Relaxed structures: I4/mcm V5Si3(101) on P63/mmc Ru(0001)

1 cell of V5Si3(101) on 8 of Ru(0001), with [11-1] along [5-4-10]; the film is strained by +3.3% and +0.1% in the plane and −1.1% along its normal. The learned potential PET-MAD placed the film on the substrate, for up to three pairs of terminations. DFT then relaxed up to 6 Å on each side of the interface, with the rest of the substrate held and the rest of the film rigid, and the same atoms of each slab alone.

The interface (48 Ru, 18 Si and 30 V atoms), relaxed in r2SCAN+rVV10:
96
Lattice="-1.3496 7.0126 0 -6.7479 -2.3375 0 0 0 38.4" pbc="T T F"
Ru -6.747 -0.78 7.584
Ru -4.048 -0.78 7.584
Ru -5.397 1.557 7.584
Ru -2.698 1.557 7.584
Ru -6.747 3.895 7.584
Ru -4.048 3.895 7.584
Ru -1.349 3.895 7.584
Ru -2.698 6.232 7.584
Ru -5.398 -1.558 9.636
Ru -6.748 0.779 9.636
Ru -4.049 0.779 9.636
Ru -1.349 0.779 9.636
Ru -5.398 3.117 9.636
Ru -2.699 3.117 9.636
Ru -4.049 5.455 9.636
Ru -1.349 5.455 9.636
Ru -6.749 -0.78 11.788
Ru -4.049 -0.78 11.788
Ru -5.399 1.557 11.788
Ru -2.7 1.557 11.788
Ru -6.749 3.895 11.788
Ru -4.049 3.895 11.788
Ru -1.35 3.895 11.788
Ru -2.7 6.232 11.788
Ru -5.408 -1.557 13.911
Ru -6.75 0.774 13.929
Ru -4.056 0.787 13.905
Ru -1.344 0.783 13.911
Ru -5.399 3.113 13.909
Ru -2.699 3.122 13.909
Ru -4.052 5.455 13.912
Ru -1.356 5.45 13.907
Ru -4.052 -0.766 16.03
Ru -5.42 1.54 16.032
Ru -2.684 1.552 16.007
Ru -6.743 3.872 16.018
Ru -4.064 3.913 16.018
Ru -1.314 3.905 16.047
Ru -2.708 6.237 16.004
Ru -6.762 -0.745 16.061
Ru -5.383 -1.592 18.084
Ru -1.392 0.746 18.129
Ru -4.038 0.809 18.122
Ru -5.408 3.102 18.106
Ru -2.697 3.12 18.06
Ru -1.358 5.502 18.141
Ru -4.046 5.519 18.191
Ru -6.701 0.777 18.782
V -4.157 4.029 20.048
Si -6.756 -1.33 20.113
Si -1.706 4.135 20.096
V -4.358 -0.673 20.166
V -2.426 1.726 20.234
V -6.655 3.639 20.34
Si -4.935 1.752 20.351
V -2.941 6.237 20.867
V -6.735 0.69 21.654
Si -4.793 5.074 22.147
V -3.852 0.473 22.232
V -2.913 3.372 22.204
Si -1.168 5.15 22.255
V -5.912 -1.704 22.423
Si -1.533 1.357 22.651
V -5.483 2.776 22.897
V -2.966 6.119 23.667
Si -5.609 0.514 24.027
V -1.22 3.616 24.263
Si -7.302 3.752 24.343
V -3.314 1.421 24.369
V -5.501 5.572 24.496
Si -3.66 3.885 24.669
V -0.469 1.179 25.088
V -5.561 2.639 25.719
Si -2.381 -0.101 26.106
V -1.88 5.25 26.28
V -2.703 2.377 26.43
Si -6.799 4.754 26.42
V -4.808 0.21 26.526
Si -7.156 0.965 26.793
V -4.38 4.686 27.099
V -0.519 1.011 27.851
Si -4.527 2.381 28.121
V -6.878 3.184 28.296
Si -4.839 -1.312 28.498
V -2.2 3.332 28.583
V -3.056 0.434 28.681
Si -2.57 5.748 28.653
V -6.082 0.715 29.296
V -4.452 4.523 29.793
V -7.591 4.71 30.203
Si -1.261 1.852 30.341
V -3.724 1.959 30.48
V -1.684 4.458 30.547
Si -4.386 -0.461 30.748
Si -6.063 2.826 30.714
V -1.934 -0.443 30.86

The strained slab of I4/mcm V5Si3(101) alone (18 Si and 30 V atoms), relaxed in r2SCAN+rVV10:
48
Lattice="-1.3496 7.0126 0 -6.7479 -2.3375 0 0 0 24" pbc="T T F"
V -4.101 4.259 6.553
Si -1.665 4.305 6.591
Si -6.77 -1.286 6.664
V -4.378 -0.657 6.814
V -2.376 1.911 6.9
Si -4.835 1.992 7.049
V -6.604 3.843 7.132
V -2.933 6.324 7.595
V -6.729 0.802 8.076
V -2.965 3.4 8.709
Si -4.796 5.116 8.737
V -3.821 0.528 8.774
Si -1.192 5.153 8.868
V -5.886 -1.715 9.038
Si -1.49 1.456 9.259
V -5.508 2.834 9.523
V -2.977 6.175 10.278
Si -5.608 0.533 10.569
V -1.209 3.648 10.863
V -3.314 1.446 10.967
Si -7.317 3.776 10.953
V -4.143 -1.417 11.104
Si -3.653 3.903 11.244
V -0.472 1.212 11.688
V -5.565 2.672 12.319
Si -2.385 -0.068 12.707
V -1.884 5.283 12.88
V -2.707 2.41 13.03
Si -6.803 4.787 13.02
V -4.812 0.243 13.126
Si -7.16 0.998 13.393
V -4.384 4.719 13.699
V -0.523 1.044 14.451
Si -4.531 2.414 14.721
V -6.882 3.216 14.896
Si -4.843 -1.279 15.098
V -2.204 3.365 15.183
V -3.06 0.467 15.281
Si -2.574 5.781 15.253
V -6.086 0.748 15.896
V -4.456 4.556 16.393
V -7.595 4.743 16.803
Si -1.265 1.885 16.941
V -3.729 1.992 17.08
V -1.688 4.491 17.147
Si -4.391 -0.428 17.348
Si -6.067 2.859 17.314
V -1.938 -0.41 17.46

The interface (48 Ru, 18 Si and 30 V atoms), relaxed in r2SCAN+rVV10:
96
Lattice="-1.3496 7.0126 0 -6.7479 -2.3375 0 0 0 38.4" pbc="T T F"
Ru -6.747 -0.78 7.285
Ru -4.048 -0.78 7.285
Ru -5.397 1.557 7.285
Ru -2.698 1.557 7.285
Ru -6.747 3.895 7.285
Ru -4.048 3.895 7.285
Ru -1.349 3.895 7.285
Ru -2.698 6.232 7.285
Ru -5.398 -1.558 9.337
Ru -6.748 0.779 9.337
Ru -4.049 0.779 9.337
Ru -1.349 0.779 9.337
Ru -5.398 3.117 9.337
Ru -2.699 3.117 9.337
Ru -4.049 5.455 9.337
Ru -1.349 5.455 9.337
Ru -6.749 -0.78 11.488
Ru -4.049 -0.78 11.488
Ru -5.399 1.557 11.488
Ru -2.7 1.557 11.488
Ru -6.749 3.895 11.488
Ru -4.049 3.895 11.488
Ru -1.35 3.895 11.488
Ru -2.7 6.232 11.488
Ru -5.394 -1.561 13.609
Ru -6.749 0.789 13.612
Ru -4.046 0.779 13.618
Ru -1.359 0.788 13.616
Ru -5.41 3.116 13.622
Ru -2.703 3.111 13.608
Ru -4.054 5.456 13.623
Ru -1.354 5.456 13.605
Ru -6.729 -0.774 15.699
Ru -4.057 -0.743 15.743
Ru -6.78 3.885 15.729
Ru -4.033 3.861 15.714
Ru -1.374 3.918 15.706
Ru -2.68 6.247 15.735
Ru -5.367 1.555 15.751
Ru -2.739 1.551 15.755
Ru -6.771 0.786 17.749
Ru -5.412 -1.604 17.798
Ru -1.321 0.839 17.82
Ru -2.664 3.13 17.837
Ru -5.415 3.167 17.842
Ru -4.016 5.431 17.754
Ru -1.348 5.451 17.92
Ru -4.008 0.788 18.463
Si -4.011 -1.343 19.747
Si -5.873 1.799 19.726
V -1.675 -0.558 19.786
V -6.381 -0.64 19.867
V -3.921 3.633 19.947
Si -2.078 1.99 20.031
V -7.011 3.915 20.39
V -3.98 0.748 21.197
Si -2.082 5.02 21.621
V -1.136 0.469 21.839
V -7.012 0.963 21.785
Si -5.256 2.812 21.829
V -4.513 5.299 22.015
Si -5.541 -0.952 22.267
V -2.812 2.78 22.534
V -7.059 3.77 23.239
Si -2.924 0.501 23.599
V -5.293 1.281 23.828
V -0.627 1.427 23.943
Si -4.644 3.741 23.933
V -2.819 5.548 24.055
Si -0.972 3.886 24.255
V -4.528 -1.162 24.661
V -2.872 2.635 25.292
Si -7.79 4.571 25.679
V -5.937 2.917 25.907
V -6.785 0.029 26.013
Si -4.105 4.714 26.013
V -2.117 0.193 26.094
Si -4.474 0.957 26.359
V -1.69 4.692 26.685
V -4.602 -1.337 27.408
Si -1.849 2.38 27.682
V -4.187 3.202 27.928
V -6.29 1.015 28.111
Si -3.515 5.699 28.085
V -0.383 0.428 28.255
Si -6.625 3.422 28.274
V -3.417 0.734 28.875
V -1.759 4.505 29.36
V -4.934 4.82 29.825
Si -5.428 -0.454 29.862
V -1.155 1.952 30.082
V -5.707 2.092 30.146
Si -1.648 -0.526 30.386
Si -3.414 2.921 30.474
V -7.308 4.25 30.468
V -3.624 0.588 31.151

The strained slab of I4/mcm V5Si3(101) alone (18 Si and 30 V atoms), relaxed in r2SCAN+rVV10:
48
Lattice="-1.3496 7.0126 0 -6.7479 -2.3375 0 0 0 25.6" pbc="T T F"
Si -4.113 -1.324 7.068
Si -5.773 1.968 7.102
V -1.866 -0.473 7.274
V -6.4 -0.439 7.308
V -3.979 3.791 7.516
Si -2.068 2.126 7.587
V -6.957 4.004 8.093
V -3.964 0.781 8.481
Si -2.134 5.035 8.998
V -7.027 1.016 9.136
V -1.135 0.477 9.188
Si -5.224 2.767 9.285
V -4.559 5.245 9.423
Si -5.534 -0.888 9.667
V -2.811 2.812 9.991
V -7.051 3.796 10.634
Si -2.917 0.499 10.989
V -5.276 1.272 11.256
V -0.625 1.435 11.363
Si -4.649 3.749 11.369
V -2.817 5.559 11.489
Si -0.959 3.899 11.67
V -4.522 -1.151 12.082
V -2.866 2.646 12.713
Si -7.784 4.582 13.101
V -5.932 2.928 13.328
V -6.78 0.04 13.435
Si -4.1 4.725 13.434
V -2.112 0.204 13.515
Si -4.469 0.969 13.78
V -1.685 4.703 14.106
V -4.597 -1.326 14.829
Si -1.843 2.391 15.104
V -4.181 3.213 15.349
V -6.285 1.026 15.532
Si -3.509 5.711 15.507
V -0.378 0.439 15.676
Si -6.619 3.434 15.695
V -3.412 0.745 16.296
V -1.754 4.516 16.782
V -4.928 4.831 17.246
Si -5.423 -0.442 17.283
V -1.149 1.964 17.503
V -5.701 2.103 17.568
Si -1.642 -0.515 17.808
Si -3.409 2.933 17.895
V -7.303 4.261 17.89
V -3.619 0.6 18.572

The interface (48 Ru, 18 Si and 30 V atoms), relaxed in r2SCAN+rVV10:
96
Lattice="-1.3496 7.0126 0 -6.7479 -2.3375 0 0 0 38.4" pbc="T T F"
Ru -6.747 -0.78 7.496
Ru -4.048 -0.78 7.496
Ru -5.397 1.557 7.496
Ru -2.698 1.557 7.496
Ru -6.747 3.895 7.496
Ru -4.048 3.895 7.496
Ru -1.349 3.895 7.496
Ru -2.698 6.232 7.496
Ru -5.398 -1.558 9.548
Ru -6.748 0.779 9.548
Ru -4.049 0.779 9.548
Ru -1.349 0.779 9.548
Ru -5.398 3.117 9.548
Ru -2.699 3.117 9.548
Ru -4.049 5.455 9.548
Ru -1.349 5.455 9.548
Ru -6.749 -0.78 11.7
Ru -4.049 -0.78 11.7
Ru -5.399 1.557 11.7
Ru -2.7 1.557 11.7
Ru -6.749 3.895 11.7
Ru -4.049 3.895 11.7
Ru -1.35 3.895 11.7
Ru -2.7 6.232 11.7
Ru -5.404 -1.556 13.822
Ru -6.762 0.778 13.832
Ru -4.062 0.782 13.82
Ru -1.356 0.772 13.838
Ru -5.394 3.107 13.831
Ru -2.692 3.119 13.815
Ru -4.051 5.442 13.813
Ru -1.349 5.44 13.812
Ru -4.011 -0.759 15.886
Ru -2.725 1.608 15.903
Ru -6.758 3.868 15.888
Ru -4.018 3.893 15.932
Ru -2.713 6.169 15.915
Ru -6.748 -0.771 15.97
Ru -5.422 1.509 16.002
Ru -1.333 3.867 16.04
Ru -5.229 -1.598 17.949
Ru -1.477 0.722 17.927
Ru -5.389 3.118 17.98
Ru -3.993 0.758 18.099
Ru -4.068 5.413 18.13
Ru -1.337 5.49 18.101
Ru -2.737 3.155 18.24
Ru -6.779 0.752 18.323
V -6.723 -1.557 19.59
V -4.952 1.952 19.99
V -2.273 1.79 20.244
Si -6.18 4.053 20.172
Si -3.142 6.296 20.181
V -1.294 4.609 20.309
V -4.28 -0.491 20.402
Si -6.583 0.415 20.949
V -3.797 4.085 21.088
V -6.691 -1.978 21.922
Si -3.912 1.838 22.247
V -6.294 2.628 22.355
Si -5.633 5.074 22.412
V -1.67 2.728 22.477
V -2.476 -0.145 22.605
Si -1.999 5.171 22.818
V -5.513 0.138 23.243
V -3.909 3.95 23.832
Si -0.708 1.223 24.24
V -6.938 4.243 24.426
Si -3.759 -1.001 24.541
V -1.05 3.681 24.56
V -3.13 1.488 24.666
Si -5.479 2.275 24.886
V -2.691 5.996 25.273
V -5.629 -0.021 25.904
Si -2.832 3.715 26.309
V -5.194 4.481 26.488
Si -3.189 -0.029 26.605
V -7.282 2.323 26.616
V -1.361 1.761 26.715
Si -7.622 4.785 26.972
V -4.441 2.034 27.305
V -2.816 5.858 27.99
Si -6.363 0.723 28.293
V -4.458 -0.885 28.53
Si -2.648 0.97 28.685
V -6.686 3.246 28.735
V -1.998 3.402 28.83
Si -4.384 4.125 28.953
V -0.265 0.864 29.498
V -4.618 1.806 29.959
V -2.825 -0.69 30.416
Si -1.78 5.537 30.39
V -7.049 1.21 30.674
V -6.194 4.177 30.683
Si -5.201 -0.418 30.948
Si -2.186 1.805 30.862

The strained slab of I4/mcm V5Si3(101) alone (18 Si and 30 V atoms), relaxed in r2SCAN+rVV10:
48
Lattice="-1.3496 7.0126 0 -6.7479 -2.3375 0 0 0 25.6" pbc="T T F"
V -6.683 -1.759 7.012
V -4.922 1.983 7.71
Si -6.054 4.139 7.75
Si -3.155 6.247 7.744
V -2.253 1.655 8.033
V -1.17 4.779 8.087
V -4.174 -0.403 8.323
Si -6.622 0.321 8.276
V -3.741 4.056 8.816
V -6.663 -1.986 9.322
Si -3.864 1.823 9.915
V -6.263 2.594 9.906
V -1.595 2.729 10.041
Si -5.637 4.991 10.085
V -2.476 -0.187 10.244
Si -1.944 5.195 10.481
V -5.49 0.107 10.752
V -3.868 3.937 11.487
Si -0.679 1.189 11.808
V -6.926 4.211 12.082
Si -3.764 -1.006 12.164
V -1.02 3.644 12.188
V -3.103 1.482 12.305
Si -5.461 2.253 12.503
V -2.674 5.975 12.89
V -5.611 -0.043 13.521
Si -2.814 3.693 13.927
V -5.176 4.46 14.105
Si -3.172 -0.05 14.223
V -7.264 2.301 14.233
V -1.343 1.74 14.332
Si -7.604 4.764 14.59
V -4.423 2.012 14.922
V -2.798 5.837 15.608
Si -6.346 0.701 15.91
V -4.44 -0.906 16.148
Si -2.63 0.949 16.302
V -6.668 3.224 16.352
V -1.98 3.381 16.448
Si -4.367 4.104 16.57
V -0.247 0.843 17.116
V -4.601 1.785 17.576
V -2.808 -0.711 18.033
Si -1.762 5.516 18.007
V -7.032 1.188 18.292
V -6.176 4.156 18.3
Si -2.168 1.784 18.479
Si -5.183 -0.439 18.565
